Monoclinic CdAl4SbAs3Se from first principles

CdAl4SbAs3Se was modelled from CdAl4As4Se (R3m; itself a constructed crystal) by replacing 25% of the As by Sb in an ordered pattern.

Method
PBEsol: plane-wave DFT (VASP), gave the structure
HSE06: hybrid DFT (VASP), at the PBEsol geometry
MACE-MPA-0: machine-learned potential, relaxed for itself

Computing times, on virtual CPUs of a shared Intel Xeon server
Method | k-points | One run
PBEsol (VASP) | 5×3×1 | 3 min on 1 CPU
r2SCAN (VASP) | 5×3×1 | 2.9 min on 2 CPUs
B1WC (VASP) | 3×2×1 | 2.6 min on 6 CPUs
HSE06 (VASP) | 4×2×1 | 3.6 min on 12 CPUs
MACE-MPA-0 | n/a | under 1 s on 1 CPU
One run is the wall time to compute the 20-atom cell from scratch, at fixed geometry with those k-points, plus any analysis of its bands, orbitals and charges, which differs between methods. Semilocal runs correct the energies, forces and stresses of HSE06 (VASP) for a coarse k-mesh, and a single run's time leaves them out.

Spin-orbit coupling is left out of the properties listed below, though the crystal holds Sb. Optical values are for the mean permittivity over polarisations, from direct transitions, broadened by 0.1 eV or more, and lack excitons, local fields and phonons. They have a k-mesh of their own (8×4×2), which can leave them a few per cent off. For HSE06 they come from the transitions of PBEsol, all moved by the difference between the direct gaps, which can jump by a few tenths of an eV where that gap changes its k-point or its bands. The onset of absorption is not the band gap. In tests on known crystals, it was typically 23% too low in PBEsol and 8% too low in r2SCAN, but 9% too high with the hybrid HSE06. The HSE06 k-mesh is coarse, which can put its gap about 0.05 eV off.

Structure
The crystal is monoclinic (Pm). Its primitive cell in POSCAR format:
CdAl4SbAs3Se
1.0
-2.0681 -3.5821 0
-6.1824 3.5694 -0.0076
2.0451 -1.1807 -16.9525
Al Sb As Se Cd
8 2 6 2 2
Direct
0 0.1977 0.5879
0.5 0.6925 0.5819
0.5 0.8892 0.2038
0 0.4122 0.2046
0.5 0.111 0.7845
0 0.5787 0.7903
0 0.8007 0.3952
0.5 0.2969 0.3939
0 0.0504 0.148
0.5 0.7453 0.738
0.5 0.55 0.1578
0 0.2443 0.7349
0.5 0.9488 0.3493
0 0.4521 0.3506
0 0.8494 0.5405
0.5 0.3438 0.5401
0.5 0.1545 0.9261
0 0.6336 0.9324
0 0.9966 0.9873
0.5 0.5032 0.0059

Properties
Property | PBEsol | HSE06 | MACE-MPA-0
Band gap (eV) | 0.76 | 1.60 | n/a
Formation energy (eV/atom) | −0.377 | n/a | −0.429
Volume per atom (Å³) | 25.03 | n/a | 25.55
Onset of strong absorption (10 per μm), in eV | 2.35 | 3.07 | n/a

In PBEsol the gap is direct in this ordered cell; the valence edge is mainly Sb p and As p; the conduction edge is mainly As s and Al s.

Stability
Its PBEsol energy of mixing from CdAl4As4Se and CdAl4Sb4Se in the R3m structure is +13 meV/atom.